Relaxed structures: Al0.0625Ga0.9375P/GaP0.75Sb0.25 on Al0.0625Ga0.9375P(001)

Each layer is strained to the substrate's lattice, and an alloy is one quasirandom cell.

Bulk Al0.0625Ga0.9375P, strained in its (001) plane (Al0.0625Ga0.9375P), relaxed in r2SCAN+rVV10:
{"group": "P-4m2", "cell": {"a": 7.689, "c": 10.876}, "sites": [["Al", "1b", 0.5, 0.5, 0], ["Ga", "1a", 0, 0, 0], ["Ga", "1c", 0.5, 0.5, 0.5], ["Ga", "1d", 0, 0, 0.5], ["Ga", "2g", 0, 0.5, 0.0001], ["Ga", "2g", 0, 0.5, 0.5], ["Ga", "8l", 0.2498, 0.2499, 0.2502], ["P", "4j", 0, 0.2498, 0.3752], ["P", "4j", 0, 0.25, 0.875], ["P", "4k", 0.2499, 0.5, 0.1251], ["P", "4k", 0.25, 0.5, 0.625]]}

Bulk GaP0.75Sb0.25, strained in its (001) plane (16 Ga, 12 P and 4 Sb atoms), relaxed in r2SCAN+rVV10:
32
Lattice="7.6891 0 0 0 7.6891 0 0 0 11.4801" pbc="T T T"
Ga 0.139 3.825 0.605
Ga 3.69 3.846 0.634
Ga 0.03 0.024 0.731
Ga 3.816 0.005 0.753
P 1.906 0.021 2.121
P 5.79 0.041 2.123
P 1.895 3.814 2.11
Sb 5.777 3.832 2.119
Ga 1.833 5.76 3.399
Ga 1.914 1.915 3.523
Ga 5.925 5.912 3.58
Ga 5.763 1.811 3.699
P 0.062 1.901 4.983
P 3.771 1.893 4.989
P 0.103 5.789 4.97
Sb 3.811 5.775 4.993
Ga 0.121 3.845 6.338
Ga 0.15 7.688 6.365
Ga 3.688 0.125 6.495
Ga 3.712 3.7 6.473
P 1.885 0.019 7.923
Sb 5.791 0.016 7.926
P 1.885 3.824 7.916
Sb 5.792 3.823 7.934
Ga 1.894 1.902 9.312
Ga 1.913 5.788 9.291
Ga 5.786 1.918 9.604
Ga 5.754 5.767 9.577
P 0.077 1.895 10.8
P 3.769 1.9 10.795
P 0.065 5.792 10.8
P 3.76 5.794 10.801

A superlattice of the two layers (2 Al, 46 Ga, 42 P and 6 Sb atoms), relaxed in r2SCAN:
96
Lattice="7.6891 0 0 0 7.6891 0 0 0 33.5405" pbc="T T T"
Al 0.027 0.005 0.616
Ga 7.687 3.836 0.566
Ga 3.811 0.114 0.75
Ga 3.857 3.708 0.691
P 5.794 0.023 2.007
P 1.899 3.817 1.993
P 5.8 3.815 2
P 1.887 0.027 2.061
Ga 5.769 5.763 3.344
Ga 1.89 1.939 3.414
Ga 5.804 1.921 3.395
Ga 1.922 5.751 3.359
P 3.851 1.928 4.724
P 3.849 5.761 4.714
P 7.686 5.761 4.724
P 7.687 1.927 4.788
Ga 3.849 3.846 6.087
Ga 7.687 3.859 6.113
Ga 0.002 7.674 6.107
Ga 3.847 7.688 6.081
P 1.93 3.85 7.455
P 5.761 3.85 7.455
P 1.93 7.685 7.457
P 5.763 7.685 7.457
Ga 1.926 1.926 8.814
Ga 5.766 1.929 8.811
Ga 1.929 5.765 8.82
Ga 5.765 5.763 8.817
P 3.849 1.929 10.178
P 7.688 1.929 10.176
P -0.001 5.764 10.176
P 3.85 5.763 10.177
Al 7.679 0.001 11.529
Ga 3.845 3.851 11.546
Ga 3.858 7.686 11.524
Ga 0.004 3.848 11.55
P 1.93 3.853 12.919
P 5.764 3.852 12.914
P 1.929 7.686 12.855
P 5.764 7.685 12.905
Ga 1.944 1.89 14.231
Ga 5.753 1.922 14.262
Ga 1.925 5.806 14.257
Ga 5.764 5.771 14.287
P 0.018 1.892 15.566
P 3.834 1.899 15.636
P 0.014 5.799 15.634
P 3.83 5.799 15.645
Ga 0.099 3.81 16.884
Ga 3.732 3.848 16.944
Ga 7.682 0.041 17.017
Ga 3.859 0.006 17.069
P 1.901 0.029 18.383
P 1.889 3.809 18.365
P 5.799 0.048 18.459
Sb 5.788 3.828 18.456
Ga 1.829 5.76 19.663
Ga 1.914 1.917 19.802
Ga 5.937 5.914 19.898
Ga 5.767 1.81 20.027
P 0.075 1.902 21.285
P 3.763 1.894 21.288
P 0.12 5.79 21.268
Sb 3.802 5.774 21.275
Ga 0.126 3.847 22.638
Ga 0.155 7.688 22.664
Ga 3.682 0.12 22.787
Ga 3.709 3.705 22.764
P 1.886 0.018 24.22
Sb 5.788 0.014 24.221
P 1.888 3.825 24.211
Sb 5.79 3.824 24.229
Ga 1.897 1.903 25.603
Ga 1.912 5.786 25.583
Ga 5.783 1.918 25.903
Ga 5.751 5.766 25.876
P 0.084 1.896 27.09
P 3.759 1.9 27.093
P 0.07 5.789 27.094
P 3.75 5.792 27.096
Ga 0.148 3.822 28.384
Ga 3.67 3.847 28.413
Ga 0.041 0.024 28.498
Ga 3.798 0.002 28.528
P 1.899 0.017 29.926
P 5.788 0.041 29.858
P 1.889 3.813 29.918
Sb 5.77 3.829 29.863
Ga 1.811 5.758 31.224
Ga 1.916 1.911 31.344
Ga 5.915 5.914 31.302
Ga 5.759 1.804 31.426
P 0.015 1.895 32.754
P 3.822 1.883 32.771
P 0.037 5.792 32.755
Sb 3.842 5.782 32.758
